Relaxed structures: P63mc ZnS(0001)A [4H polytype] on Fm-3m Li2Te(111)

4 cells of ZnS(0001)A on 3 of Li2Te(111), with [2-1-10] along [1-21]; the film is strained by +4.6% and +4.6% in the plane and −2.7% along its normal. The learned potential PET-MAD placed the film on the substrate, for up to three pairs of terminations. DFT then relaxed up to 6 Å on each side of the interface, with the rest of the substrate held and the rest of the film rigid, and the same atoms of each slab alone.

The interface (30 Li, 32 S, 15 Te and 32 Zn atoms), relaxed in r2SCAN+rVV10:
109
Lattice="0 7.9413 0 -6.8773 -3.9706 0 0 0 53.76" pbc="T T F"
Li -6.871 1.327 6.787
Li -2.286 1.327 6.787
Li -4.578 5.297 6.787
Te -6.872 -1.322 7.454
Te -4.58 2.649 7.454
Te -2.288 6.619 7.454
Li -6.87 -3.966 8.42
Li -4.577 0.005 8.42
Li -2.285 3.975 8.42
Li -2.293 -1.324 10.265
Li -4.586 2.646 10.265
Li -0.001 2.646 10.265
Te -4.585 0 11.203
Te 0 0 11.203
Te -2.292 3.971 11.203
Li -4.585 -2.647 12.139
Li -2.292 1.324 12.139
Li 0 5.294 12.139
Li -4.585 0 14.011
Li 0 0 14.011
Li -2.292 3.971 14.011
Te -4.585 -2.647 14.947
Te -2.292 1.324 14.947
Te 0 5.294 14.947
Li -2.292 -1.324 15.883
Li -4.585 2.647 15.883
Li 0 2.647 15.883
Li -4.585 -2.647 17.754
Li -2.292 1.324 17.754
Li 0 5.294 17.754
Te -4.583 2.639 18.552
Te -2.295 6.576 18.616
Te -6.868 -1.264 18.853
Li -4.475 0.028 19.246
Li -2.416 3.948 19.561
Li -6.613 -2.979 21.088
Li -5.021 2.52 21.1
Li -2.749 -1.424 21.245
Li -6.574 0.064 21.339
Te -3.992 4.462 22.323
Te -4.029 0.556 22.351
Te -0.421 6.477 22.381
S -0.562 2.472 22.827
Li -5.236 -1.494 23.326
Li -1.675 0.59 23.275
Li -1.65 4.382 23.297
Zn -3.997 4.397 24.933
Zn -4.043 0.546 24.964
Zn -0.435 6.459 24.982
Zn -0.526 2.471 25.126
S -5.089 -1.502 25.781
S -1.704 0.469 25.761
S -5.097 2.489 25.801
S -1.679 4.491 25.764
Zn -5.104 -1.487 28.122
Zn -1.683 0.491 28.106
Zn -5.106 2.49 28.116
Zn -1.677 4.482 28.109
S -3.968 0.498 28.8
S -0.531 2.483 28.784
S -3.962 4.472 28.802
S -0.527 6.457 28.796
Zn -3.964 0.502 31.13
Zn -0.526 2.488 31.13
Zn -3.964 4.473 31.13
Zn -0.526 6.458 31.13
S -6.257 -3.468 31.815
S -2.819 -1.483 31.815
S -6.257 0.503 31.815
S -2.819 2.488 31.815
Zn -6.256 -3.468 34.154
Zn -2.817 -1.482 34.154
Zn -6.256 0.503 34.154
Zn -2.817 2.488 34.154
S -3.963 0.504 34.845
S -0.525 2.489 34.845
S -3.963 4.474 34.845
S -0.525 6.46 34.845
Zn -3.958 0.503 37.177
Zn -0.52 2.489 37.177
Zn -3.958 4.474 37.177
Zn -0.52 6.459 37.177
S -5.105 -1.481 37.863
S -1.666 0.504 37.863
S -5.105 2.489 37.863
S -1.666 4.474 37.863
Zn -5.105 -1.483 40.201
Zn -1.667 0.503 40.201
Zn -5.105 2.488 40.201
Zn -1.667 4.473 40.201
S -3.96 0.503 40.892
S -0.521 2.488 40.892
S -3.96 4.473 40.892
S -0.521 6.459 40.892
Zn -3.954 0.488 43.226
Zn -0.526 2.491 43.245
Zn -3.953 4.495 43.226
Zn -0.546 6.463 43.226
S -6.256 -3.463 43.922
S -2.818 -1.479 43.872
S -6.258 0.505 43.919
S -2.818 2.492 43.918
Zn -2.821 -1.473 46.236
Zn -6.009 0.948 46.191
Zn -3.332 2.495 46.186
Zn -6.007 4.038 46.192
S -3.958 0.488 47.03
S -3.957 4.505 47.025
S -0.555 6.465 47.035

The strained slab of P63mc ZnS(0001)A [4H polytype] alone (32 S and 32 Zn atoms), relaxed in r2SCAN+rVV10:
64
Lattice="0 7.9413 0 -6.8773 -3.9706 0 0 0 38.4" pbc="T T F"
S -6.308 0.425 7.893
Zn -4.353 0.437 9.29
Zn -0.414 2.69 9.296
Zn -0.398 6.096 9.291
S -1.704 0.455 9.737
Zn -4.004 4.413 10.2
S -5.123 -1.59 10.275
S -5.124 2.473 10.271
S -1.766 4.413 10.276
Zn -1.696 0.471 12.136
Zn -5.157 -1.477 12.598
Zn -5.159 2.415 12.597
Zn -1.653 4.441 12.598
S -3.938 0.47 13.176
S -0.576 2.412 13.178
S -3.99 4.439 13.228
S -0.577 6.471 13.176
Zn -3.975 0.498 15.525
Zn -0.536 2.483 15.525
Zn -3.975 4.468 15.525
Zn -0.536 6.454 15.525
S -6.268 -3.473 16.21
S -2.829 -1.488 16.21
S -6.268 0.498 16.21
S -2.829 2.483 16.21
Zn -6.267 -3.472 18.549
Zn -2.828 -1.487 18.549
Zn -6.267 0.498 18.549
Zn -2.828 2.484 18.549
S -3.974 0.499 19.24
S -0.535 2.484 19.24
S -3.974 4.469 19.24
S -0.535 6.455 19.24
Zn -3.969 0.499 21.572
Zn -0.531 2.484 21.572
Zn -3.969 4.469 21.572
Zn -0.531 6.454 21.572
S -5.116 -1.486 22.258
S -1.677 0.499 22.258
S -5.116 2.484 22.258
S -1.677 4.47 22.258
Zn -5.116 -1.487 24.596
Zn -1.677 0.498 24.596
Zn -5.116 2.483 24.596
Zn -1.677 4.468 24.596
S -3.97 0.498 25.287
S -0.532 2.483 25.287
S -3.97 4.468 25.287
S -0.532 6.454 25.287
Zn -3.965 0.483 27.621
Zn -0.537 2.486 27.639
Zn -3.964 4.491 27.621
Zn -0.556 6.458 27.621
S -6.267 -3.468 28.317
S -2.829 -1.484 28.267
S -6.268 0.5 28.314
S -2.829 2.487 28.313
Zn -2.832 -1.478 30.631
Zn -6.02 0.943 30.586
Zn -3.343 2.49 30.581
Zn -6.018 4.034 30.587
S -3.969 0.483 31.425
S -3.967 4.5 31.42
S -0.566 6.46 31.43

The interface (30 Li, 32 S, 15 Te and 32 Zn atoms), relaxed in r2SCAN+rVV10:
109
Lattice="0 7.9413 0 -6.8773 -3.9706 0 0 0 53.76" pbc="T T F"
Li -6.871 1.327 6.789
Li -2.286 1.327 6.789
Li -4.578 5.297 6.789
Te -6.872 -1.322 7.457
Te -4.58 2.649 7.457
Te -2.288 6.619 7.457
Li -6.87 -3.966 8.422
Li -4.577 0.005 8.422
Li -2.285 3.975 8.422
Li -2.293 -1.324 10.268
Li -4.586 2.646 10.268
Li -0.001 2.646 10.268
Te -4.585 0 11.206
Te 0 0 11.206
Te -2.292 3.971 11.206
Li -4.585 -2.647 12.142
Li -2.292 1.324 12.142
Li 0 5.294 12.142
Li -4.585 0 14.014
Li 0 0 14.014
Li -2.292 3.971 14.014
Te -4.585 -2.647 14.949
Te -2.292 1.324 14.949
Te 0 5.294 14.949
Li -2.292 -1.324 15.885
Li -4.585 2.647 15.885
Li 0 2.647 15.885
Li -4.585 -2.647 17.757
Li -2.292 1.324 17.757
Li 0 5.294 17.757
Te -2.297 -1.321 18.558
Te -0.034 2.669 18.619
Te -4.534 2.605 18.86
Li -4.612 -0.113 19.249
Li -2.245 4.085 19.563
Li -2.182 -0.918 21.112
Li -6.145 3.218 21.101
Li -6.733 -0.904 21.25
Li -3.518 1.671 21.339
Te -1.01 5.167 22.336
Te -4.378 -0.78 22.359
Te -1.049 1.066 22.387
S -4.444 3.194 22.834
Li -5.517 -2.845 23.282
Li -5.546 1.282 23.334
Li -2.247 3.172 23.308
Zn -1.064 5.2 24.946
Zn -4.375 -0.776 24.973
Zn -1.054 1.083 24.99
Zn -4.464 3.155 25.132
S -5.608 -2.763 25.768
S -2.166 -0.829 25.806
S -5.625 1.159 25.79
S -2.14 3.148 25.774
Zn -5.603 -2.795 28.108
Zn -2.166 -0.825 28.118
Zn -5.607 1.166 28.126
Zn -2.159 3.151 28.113
S -6.749 -0.817 28.793
S -3.311 1.169 28.787
S -6.745 3.159 28.787
S -3.312 5.132 28.789
Zn -6.745 -0.812 31.126
Zn -3.306 1.173 31.126
Zn -6.745 3.159 31.126
Zn -3.306 5.144 31.126
S -5.599 -2.798 31.817
S -2.16 -0.812 31.817
S -5.599 1.173 31.817
S -2.16 3.158 31.817
Zn -5.604 -2.798 34.149
Zn -2.165 -0.812 34.149
Zn -5.604 1.173 34.149
Zn -2.165 3.158 34.149
S -4.458 -0.812 34.835
S -1.019 1.173 34.835
S -4.458 3.158 34.835
S -1.019 5.144 34.835
Zn -4.457 -0.812 37.173
Zn -1.018 1.173 37.173
Zn -4.457 3.159 37.173
Zn -1.018 5.144 37.173
S -5.603 -2.797 37.865
S -2.164 -0.811 37.865
S -5.603 1.174 37.865
S -2.164 3.159 37.865
Zn -5.598 -2.797 40.196
Zn -2.159 -0.812 40.196
Zn -5.598 1.174 40.196
Zn -2.159 3.159 40.196
S -6.744 -0.811 40.882
S -3.306 1.174 40.882
S -6.744 3.16 40.882
S -3.306 5.145 40.882
Zn -6.747 -0.809 43.2
Zn -3.296 1.158 43.228
Zn -6.765 3.164 43.228
Zn -3.296 5.165 43.228
S -5.591 -2.808 43.923
S -2.16 -0.809 43.889
S -5.592 1.191 43.919
S -2.18 3.161 43.922
Zn -5.859 -2.347 46.183
Zn -2.163 -0.804 46.243
Zn -5.858 0.736 46.181
Zn -1.65 3.167 46.183
S -4.431 -0.807 47.023
S -1.03 1.159 47.027
S -1.03 5.173 47.023

The strained slab of P63mc ZnS(0001)A [4H polytype] alone (32 S and 32 Zn atoms), relaxed in r2SCAN+rVV10:
64
Lattice="0 7.9413 0 -6.8773 -3.9706 0 0 0 38.4" pbc="T T F"
S -3.311 5.13 7.439
Zn -4.29 -1.111 8.832
Zn -4.298 3.425 8.833
Zn -1.348 5.136 8.834
S -5.599 1.173 9.269
Zn -1.018 1.166 9.655
S -5.665 -2.804 9.799
S -2.134 -0.766 9.802
S -2.132 3.098 9.8
Zn -5.603 1.168 11.671
Zn -5.618 -2.803 12.122
Zn -2.156 -0.805 12.124
Zn -2.155 3.138 12.122
S -6.719 -0.768 12.691
S -3.364 1.169 12.691
S -6.721 3.107 12.691
S -3.309 5.138 12.721
Zn -6.744 -0.813 15.035
Zn -3.305 1.172 15.035
Zn -6.744 3.157 15.035
Zn -3.305 5.143 15.035
S -5.598 -2.799 15.726
S -2.16 -0.814 15.726
S -5.598 1.172 15.726
S -2.16 3.157 15.726
Zn -5.603 -2.799 18.058
Zn -2.164 -0.814 18.058
Zn -5.603 1.172 18.058
Zn -2.164 3.157 18.058
S -4.457 -0.814 18.744
S -1.019 1.172 18.744
S -4.457 3.157 18.744
S -1.019 5.142 18.744
Zn -4.456 -0.813 21.082
Zn -1.017 1.172 21.082
Zn -4.456 3.158 21.082
Zn -1.017 5.143 21.082
S -5.602 -2.798 21.774
S -2.163 -0.813 21.774
S -5.602 1.173 21.774
S -2.163 3.158 21.774
Zn -5.597 -2.798 24.105
Zn -2.159 -0.813 24.105
Zn -5.597 1.172 24.105
Zn -2.159 3.158 24.105
S -6.744 -0.812 24.791
S -3.305 1.173 24.791
S -6.744 3.158 24.791
S -3.305 5.144 24.791
Zn -6.746 -0.81 27.109
Zn -3.296 1.156 27.137
Zn -6.765 3.162 27.137
Zn -3.295 5.164 27.137
S -5.59 -2.809 27.832
S -2.16 -0.81 27.798
S -5.592 1.19 27.828
S -2.179 3.16 27.831
Zn -5.858 -2.348 30.092
Zn -5.857 0.734 30.09
Zn -1.65 3.166 30.092
Zn -2.163 -0.805 30.152
S -4.431 -0.808 30.932
S -1.03 1.158 30.936
S -1.029 5.172 30.932
